Relaxed structures from a DFT study of a Si dangling bond (backed by three C) near the interface of SiO2 on 4H-SiC(1-100)

They can include metastable forms and reference structures, such as a clean host or a free molecule. Learned potentials proposed many of the starting structures, and made any amorphous part.

A periodic cell (C160H7O138Si224, charge +1), relaxed in HSE06:
529
Lattice="12.3112 10.0772 0 -12.3112 10.0772 0 -0.1149 0.7693 25.09" pbc="T T T"
Si -4.682 5.168 0.197
Si 4.532 5.28 0.184
C -4.541 7.073 0.209
C 7.77 7.073 0.209
C -7.698 7.193 0.165
C 4.613 7.193 0.166
H -9.269 10.028 0.187
H 3.043 10.029 0.187
Si -4.682 15.245 0.197
Si 4.532 15.357 0.184
Si 1.485 5.294 0.327
C 1.496 7.184 0.253
Si 1.485 15.371 0.327
C 1.496 17.26 0.252
Si -1.558 5.146 0.367
C -1.564 7.037 0.379
Si -1.558 15.223 0.367
C -1.564 17.114 0.379
Si 3.032 2.786 1.131
C -3.155 4.542 1.142
Si -9.248 7.762 1.139
Si -6.14 7.771 1.063
Si 3.064 7.762 1.139
Si 6.172 7.771 1.063
Si 6.102 12.77 1.15
Si 3.032 12.864 1.131
C -3.155 14.619 1.143
C -6.232 14.655 1.063
C 6.079 14.655 1.062
Si -0.011 2.649 1.171
Si -3.121 2.697 1.24
C -0.005 4.536 1.187
C 3.04 4.679 1.196
Si -3.092 7.757 1.21
Si -0.025 7.76 1.193
Si 9.22 7.757 1.21
C -9.262 9.63 1.21
C -0.071 9.639 1.21
C 3.05 9.63 1.211
C -6.137 9.655 1.175
C -3.113 9.653 1.197
C 6.174 9.655 1.175
C 9.198 9.653 1.197
Si -0.011 12.727 1.171
Si -6.21 12.769 1.15
Si -3.121 12.774 1.241
C -0.005 14.613 1.188
C 3.04 14.756 1.195
Si -0.025 17.837 1.194
C -0.071 19.715 1.21
C 1.535 2.087 2.04
Si -7.713 10.281 2.031
Si 4.599 10.281 2.03
C -7.756 12.18 2.013
C 1.535 12.165 2.04
C 4.556 12.18 2.013
C -1.563 2.081 2.084
Si -10.806 10.272 2.052
Si -4.641 10.268 2.101
Si -1.583 10.264 2.107
Si 1.505 10.272 2.05
Si 7.671 10.268 2.1
Si 10.729 10.264 2.107
C -4.673 12.164 2.079
C -1.563 12.158 2.084
C 7.638 12.164 2.079
Si -6.196 5.219 2.88
Si -3.127 5.213 2.923
Si 6.115 5.218 2.881
C -6.157 7.118 2.862
C 3.059 7.139 2.928
C 6.154 7.117 2.862
Si -3.127 15.29 2.924
C 3.059 17.217 2.928
Si -0.024 5.201 2.956
Si 3.05 5.252 2.955
C -3.099 7.108 2.96
C -0.021 7.102 2.953
Si -0.024 15.279 2.956
Si 3.05 15.33 2.955
C -3.099 17.185 2.96
C -0.021 17.179 2.954
Si -1.565 2.705 3.84
Si 1.518 2.707 3.82
C -4.664 4.595 3.808
C -1.58 4.592 3.823
C 1.516 4.597 3.849
C 4.59 4.601 3.811
Si -4.643 7.737 3.817
Si -1.559 7.732 3.842
Si 1.517 7.747 3.828
Si 7.668 7.736 3.816
Si -7.703 7.754 3.787
Si 4.609 7.753 3.786
C -10.807 9.636 3.83
C -7.712 9.642 3.812
C 1.504 9.636 3.83
C 4.6 9.642 3.812
Si -7.737 12.788 3.801
Si -4.656 12.784 3.834
Si -1.566 12.782 3.84
Si 1.517 12.786 3.819
Si 4.575 12.789 3.8
Si 7.656 12.785 3.834
C -4.664 14.672 3.809
C -1.58 14.669 3.824
C 1.516 14.675 3.849
C 4.59 14.679 3.812
Si -1.559 17.81 3.843
Si 1.517 17.825 3.829
C -4.638 9.624 3.856
C -1.571 9.621 3.863
C 7.673 9.624 3.856
C 10.741 9.621 3.864
Si -0.027 0.186 4.726
C -0.026 2.083 4.715
Si -9.26 10.263 4.702
Si -6.184 10.266 4.711
Si -3.104 10.26 4.737
Si -0.028 10.263 4.724
Si 3.051 10.263 4.698
Si 6.129 10.266 4.708
Si 9.208 10.26 4.737
C -9.263 12.158 4.703
C -6.196 12.159 4.694
C -3.107 12.158 4.722
C -0.025 12.16 4.714
C 3.048 12.159 4.703
C 6.115 12.159 4.694
C 9.204 12.157 4.722
Si -4.65 5.228 5.586
Si -1.572 5.226 5.597
Si 1.507 5.227 5.618
Si 4.59 5.227 5.584
C -7.711 7.125 5.576
C -4.641 7.119 5.594
C -1.563 7.116 5.615
C 1.513 7.121 5.612
C 4.6 7.125 5.576
C 7.67 7.119 5.595
Si -4.65 15.304 5.587
Si -1.573 15.304 5.598
Si 1.507 15.306 5.618
Si 4.591 15.307 5.583
C -1.563 17.194 5.617
C 1.513 17.199 5.614
Si -0.033 2.708 6.483
C -3.105 4.597 6.484
C -0.042 4.597 6.5
C 3.054 4.597 6.496
Si -6.176 7.748 6.472
Si -3.102 7.745 6.49
Si -0.03 7.742 6.502
Si 3.059 7.741 6.479
Si 6.135 7.745 6.47
C -9.263 9.632 6.482
C -6.179 9.634 6.483
C -3.096 9.633 6.508
C -0.03 9.631 6.501
C 3.047 9.632 6.481
C 6.134 9.633 6.483
C 9.215 9.632 6.509
Si -9.268 12.783 6.47
Si -6.186 12.782 6.458
Si -3.102 12.784 6.491
Si -0.037 12.787 6.481
Si 3.042 12.786 6.467
Si 6.127 12.785 6.455
Si 9.213 12.785 6.489
C -6.19 14.67 6.466
C -3.106 14.674 6.484
C -0.042 14.675 6.5
C 3.054 14.675 6.497
C 6.122 14.671 6.466
Si -3.102 17.82 6.491
Si -0.03 17.821 6.504
Si 3.06 17.821 6.482
C -0.029 19.709 6.502
Si 4.59 10.264 7.339
C -7.722 12.156 7.325
C 4.589 12.157 7.325
C -1.56 2.09 7.397
C 1.497 2.081 7.357
Si -10.803 10.263 7.374
Si -7.721 10.261 7.352
Si -4.639 10.266 7.369
Si -1.56 10.268 7.395
Si 1.505 10.265 7.365
Si 7.675 10.267 7.363
Si 10.754 10.268 7.396
C -4.647 12.159 7.352
C -1.56 12.167 7.396
C 1.497 12.158 7.356
C 7.665 12.158 7.351
C -6.167 7.119 8.243
C 6.144 7.118 8.243
Si -6.189 15.3 8.229
Si 6.125 15.307 8.228
Si -3.1 5.232 8.258
Si -0.05 5.226 8.279
Si 3.053 5.221 8.278
C -3.1 7.123 8.268
C -0.038 7.119 8.289
C 3.061 7.119 8.27
Si -3.102 15.306 8.26
Si -0.053 15.306 8.279
Si 3.052 15.305 8.277
C -3.101 17.2 8.271
C -0.039 17.198 8.292
C 3.061 17.197 8.271
Si 1.487 2.697 9.123
C -4.654 4.599 9.093
C 1.488 4.589 9.147
Si -7.689 7.736 9.138
Si 1.511 7.735 9.149
Si 4.621 7.725 9.132
Si 7.675 7.742 9.147
Si -4.636 7.752 9.147
C -7.715 9.618 9.119
C -4.63 9.636 9.142
C 4.596 9.618 9.116
C 7.686 9.632 9.145
Si -7.719 12.78 9.074
Si -4.649 12.786 9.116
Si 1.477 12.782 9.116
Si 4.594 12.794 9.066
Si 7.673 12.793 9.11
C -4.656 14.674 9.092
C 1.488 14.668 9.147
Si -1.556 2.716 9.181
C -1.584 4.607 9.21
C 4.608 4.595 9.163
Si -1.582 7.75 9.182
C -10.81 9.631 9.155
C -1.554 9.639 9.176
C 1.494 9.626 9.155
C 10.757 9.639 9.178
Si -1.563 12.793 9.18
C -1.585 14.685 9.211
C 4.609 14.675 9.164
Si -1.581 17.827 9.185
Si 1.513 17.823 9.152
Si 6.139 10.276 9.947
C -9.259 12.124 9.906
C 3.052 12.128 9.904
C 6.111 12.152 9.948
Si -9.251 10.228 10.004
Si 3.049 10.239 9.956
Si -6.183 10.266 9.987
Si -3.096 10.277 10.042
Si 9.223 10.28 10.045
C -6.202 12.149 9.952
C -3.116 12.16 10.015
C 9.196 12.161 10.017
C -0.014 2.099 10.105
Si -0.03 10.274 10.085
C -0.015 12.177 10.105
Si -0.021 20.349 10.084
Si -4.657 5.244 10.835
Si -4.664 15.307 10.836
Si 1.479 5.23 10.913
C -7.645 7.117 10.925
C -4.63 7.138 10.931
C 1.517 7.127 10.93
C 4.664 7.111 10.921
C 7.676 7.136 10.935
Si 1.474 15.318 10.911
C 1.517 17.204 10.931
Si 4.647 5.209 10.971
Si -1.593 5.26 11.014
C -1.601 7.153 10.99
Si -1.599 15.336 11.016
Si 4.649 15.306 10.967
C -1.606 17.231 10.996
Si -9.276 12.774 11.602
Si 3.005 12.797 11.59
C 3.032 4.588 11.735
Si -6.245 12.752 11.702
Si 6.1 12.781 11.688
C 3.034 14.666 11.732
C -3.191 4.57 11.777
Si 3.109 7.663 11.764
Si -6.134 7.81 11.826
Si -0.035 7.758 11.809
Si 6.169 7.779 11.825
C -9.237 9.569 11.787
C 3.065 9.554 11.801
C -6.173 9.681 11.753
C -3.09 9.699 11.831
C 6.14 9.673 11.76
C 9.216 9.701 11.836
Si -3.106 12.765 11.785
Si 9.219 12.771 11.785
C -6.105 14.627 11.845
C -3.194 14.644 11.779
C 6.208 14.636 11.848
Si -0.032 17.84 11.809
Si 3.111 17.776 11.768
Si -0.01 2.752 11.918
C -0.047 4.649 11.923
Si -3.139 7.824 11.87
C -0.017 9.625 11.886
Si -0.025 12.835 11.915
C -0.048 14.727 11.925
Si -3.142 17.899 11.873
C -0.02 19.704 11.883
Si 4.579 10.382 12.309
C 1.615 2.052 12.647
Si -7.719 10.281 12.642
C 1.609 12.129 12.644
C -7.797 12.17 12.58
C -4.709 12.201 12.627
C 4.521 12.167 12.573
C 7.608 12.21 12.628
C -1.574 2.09 12.709
Si -10.74 10.223 12.687
Si 1.552 10.229 12.699
Si -4.664 10.335 12.663
Si 7.664 10.351 12.673
C -1.579 12.167 12.707
Si -1.556 10.295 12.789
Si 10.766 10.296 12.793
O -3.614 4.945 13.131
O -3.621 15.027 13.129
O 3.284 6.92 13.222
O 3.287 16.996 13.218
O -0.077 7.1 13.306
O -0.074 17.176 13.307
Si 2.984 5.326 13.442
Si 2.987 15.413 13.436
O -5.923 7.506 13.452
O 6.361 7.531 13.457
O -3.341 7.571 13.498
Si -5.16 14.523 13.508
Si 7.158 14.537 13.514
O -3.362 17.656 13.503
Si 0.076 5.504 13.614
Si 0.079 15.583 13.616
H -1.64 2.482 13.733
H -1.647 12.558 13.731
O 2.121 2.53 13.925
O 2.117 12.6 13.923
O -4.996 12.914 13.864
O 7.302 12.92 13.86
H -7.679 9.83 14.047
Si -8.55 12.853 14.116
Si 3.744 12.85 14.124
O 1.561 5.251 14.182
O -10.579 9.716 14.215
O -4.702 9.73 14.176
O 1.782 9.72 14.216
O 7.576 9.739 14.177
O 1.566 15.316 14.178
O 3.998 4.401 14.312
Si -4.654 8.105 14.329
Si 7.643 8.11 14.335
O 4.004 14.463 14.293
O -1.484 9.839 14.36
O 10.813 9.836 14.364
O -5.672 5.127 14.849
O -0.922 5.084 14.805
O -5.696 15.206 14.83
O -0.915 15.168 14.813
O 4.204 12.138 15.465
O -8.117 12.164 15.481
O 2.805 7.741 15.742
Si 1.774 8.999 15.669
O 2.787 17.818 15.742
Si 1.763 19.081 15.663
O -4.652 7.831 15.921
O 7.64 7.843 15.923
O 0.245 8.539 15.938
Si -1.122 9.421 15.889
Si -1.129 19.495 15.894
O 0.235 18.612 15.951
Si -0.972 4.676 16.372
O -7.247 6.403 16.447
Si -0.957 14.76 16.38
Si -6.195 15.234 16.366
Si 6.107 15.243 16.373
O -1.286 3.091 16.451
O 5.087 6.409 16.462
O -1.276 13.176 16.455
O -2.349 8.68 16.596
O -2.362 18.753 16.595
O -10.021 10.098 16.745
O 2.3 10.096 16.749
Si -8.327 7.528 16.829
Si 3.997 7.521 16.837
O -0.789 10.7 16.793
O 11.506 10.695 16.803
Si -8.108 12.916 16.915
Si 4.214 12.901 16.907
O -6.82 13.864 16.948
O 5.495 13.852 16.923
O 2.96 3.852 17.105
O 0.452 4.922 17.138
O -2.189 5.439 17.088
O -7.683 9.022 17.079
O 4.636 9.02 17.079
O 2.965 13.906 17.086
O 0.475 14.998 17.134
O -2.155 15.529 17.118
Si -3.799 8.357 17.237
Si 8.502 8.358 17.241
O -4.852 15.33 17.202
O -4.894 5.275 17.257
Si -0.612 2.035 17.474
Si -0.608 12.113 17.475
O 0.938 2.421 17.709
Si -8.711 10.148 17.711
Si 3.609 10.14 17.718
O 0.942 12.495 17.719
Si 1.535 3.921 17.843
Si 1.548 13.992 17.842
O -8.118 11.644 17.919
O 4.21 11.633 17.913
Si -3.516 5.531 18.009
O -4.524 9.639 17.966
O 7.78 9.641 17.969
Si -3.508 15.604 18.003
O 3.262 7.111 18.222
O 3.26 17.187 18.219
O -3.63 7.141 18.327
O -3.651 17.212 18.324
O -1.271 2.15 18.934
O -1.274 12.219 18.931
O -3.441 4.366 19.149
O -3.45 14.444 19.147
O -9.107 9.601 19.182
O 3.21 9.597 19.188
O 1.805 4.328 19.378
O 1.83 14.401 19.375
Si -4.296 10.207 19.506
Si 8.013 10.208 19.509
Si -8.97 8.025 19.557
Si 3.342 8.019 19.564
O -2.727 9.792 19.64
O 9.582 9.79 19.64
O -4.426 11.866 19.788
O 7.883 11.867 19.788
O -7.494 7.776 20.15
O 4.817 7.769 20.156
Si -3.763 13.332 20.318
Si 8.548 13.333 20.319
O -0.611 8.179 20.365
O -0.612 18.253 20.364
Si -1.035 2.175 20.537
O 2.084 7.63 20.467
O -5.305 9.319 20.469
O 7.004 9.319 20.471
Si -1.033 12.253 20.533
O 2.087 17.713 20.467
Si -1.64 9.387 20.761
Si -1.641 19.462 20.76
Si 1.205 4.347 20.878
Si 1.215 14.424 20.871
O 0.19 3.099 21.023
O 0.197 13.177 21.006
O 0.411 15.828 21.045
O -2.413 2.805 21.093
O 0.403 5.752 21.057
Si 0.617 7.359 21.077
Si -6.206 8.075 21.073
Si 6.107 8.073 21.076
O -0.786 10.738 21.055
O 11.524 10.735 21.053
O -2.408 12.888 21.089
Si 0.62 17.436 21.074
O -5.382 6.686 21.255
O 6.932 6.685 21.257
O -4.532 14.266 21.439
O 7.777 14.268 21.437
O 2.431 4.153 21.954
O -2.628 8.979 21.964
O 9.682 8.977 21.963
O 2.434 14.228 21.954
Si -4.516 5.653 22.172
Si -4.514 15.728 22.173
O -3.078 6.432 22.363
O -3.076 16.507 22.365
O -6.828 8.358 22.53
O 5.484 8.356 22.533
O 0.634 7.902 22.586
O 0.635 17.974 22.584
Si -2.936 7.893 23.083
O -9.374 8.98 23.14
O 2.938 8.98 23.139
Si -2.935 17.969 23.084
Si 2.742 4.512 23.501
Si 2.742 14.589 23.502
Si -7.835 8.937 23.626
Si 4.477 8.937 23.628
O -4.997 5.472 23.723
Si 1.409 8.796 23.661
O -11.548 10.301 23.703
O 0.765 10.304 23.705
O -4.997 15.548 23.724
Si 1.408 18.871 23.659
O 4.091 5.422 23.767
O -7.339 10.498 23.759
O 4.972 10.497 23.759
O 4.091 15.498 23.767
O 1.459 5.423 23.921
O -4.307 8.24 23.927
O 8.005 8.239 23.928
O -1.816 10.948 23.916
O 10.495 10.947 23.915
O -4.66 10.979 23.882
O 7.651 10.979 23.882
O 1.459 15.498 23.921
H -1.622 5.498 24.047
H -1.622 15.574 24.048
O -1.663 8.115 24.066
O -1.662 18.192 24.066
Si -0.328 1.037 24.583
O 2.859 3.268 24.577
Si -0.328 11.115 24.583
Si -6.135 11.197 24.572
Si 6.177 11.197 24.572
Si -3.238 11.286 24.622
Si 9.073 11.286 24.622
O 2.86 13.344 24.577
O -0.091 2.653 24.785
O -0.09 12.731 24.785
O -6.348 12.804 24.764
O 5.964 12.803 24.765
O -3.227 12.905 24.832
O 9.084 12.905 24.832
